Relaxed crystal structures

NiTcF6 (R-3), relaxed in r2SCAN+U:
{"group": "R-3", "cell": {"a": 5.004, "c": 13.719}, "sites": [["Ni", "3a", 0, 0, 0], ["Tc", "3b", 0, 0, 0.5], ["F", "18f", 0.3091, -0.0301, 0.0846]]}

NiRuF6 (R-3), relaxed in r2SCAN+U:
{"group": "R-3", "cell": {"a": 4.945, "c": 13.698}, "sites": [["Ni", "3a", 0, 0, 0], ["Ru", "3b", 0, 0, 0.5], ["F", "18f", 0.315, -0.0274, 0.0842]]}

NiMnF6 (C2/m), relaxed in r2SCAN+U:
{"group": "C2/m", "cell": {"a": 8.839, "b": 5.356, "c": 5.074, "beta": 125.17}, "sites": [["Ni", "2a", 0, 0, 0], ["Mn", "2d", 0, 0.5, 0.5], ["F", "4i", 0.2627, 0, 0.1422], ["F", "8j", -0.0598, 0.2611, -0.3223]]}

NiTcF6 (I4/m), relaxed in r2SCAN+U:
{"group": "I4/m", "cell": {"a": 5.404, "c": 7.854}, "sites": [["Ni", "2a", 0, 0, 0], ["Tc", "2b", 0, 0, 0.5], ["F", "4e", 0, 0, 0.2534], ["F", "8h", 0.3136, 0.1932, 0]]}

NiReF6 (I4/m), relaxed in r2SCAN+U:
{"group": "I4/m", "cell": {"a": 5.404, "c": 7.898}, "sites": [["Ni", "2a", 0, 0, 0], ["Re", "2b", 0, 0, 0.5], ["F", "4e", 0, 0, 0.2525], ["F", "8h", 0.3188, 0.1864, 0]]}

NiReF6 (I4/m), relaxed in PBE+U:
{"group": "I4/m", "cell": {"a": 5.502, "c": 8.012}, "sites": [["Ni", "2a", 0, 0, 0], ["Re", "2b", 0, 0, 0.5], ["F", "4e", 0, 0, 0.2542], ["F", "8h", 0.317, 0.1918, 0]]}

NiReF6 (R-3), relaxed in PBE+U:
{"group": "R-3", "cell": {"a": 5.243, "c": 13.901}, "sites": [["Ni", "3a", 0, 0, 0], ["Re", "3b", 0, 0, 0.5], ["F", "18f", 0.2911, -0.0494, 0.0847]]}

NiMnF6 (R-3), relaxed in PBE+U:
{"group": "R-3", "cell": {"a": 5.1, "c": 13.374}, "sites": [["Ni", "3a", 0, 0, 0], ["Mn", "3b", 0, 0, 0.5], ["F", "18f", 0.2911, -0.062, 0.0874]]}
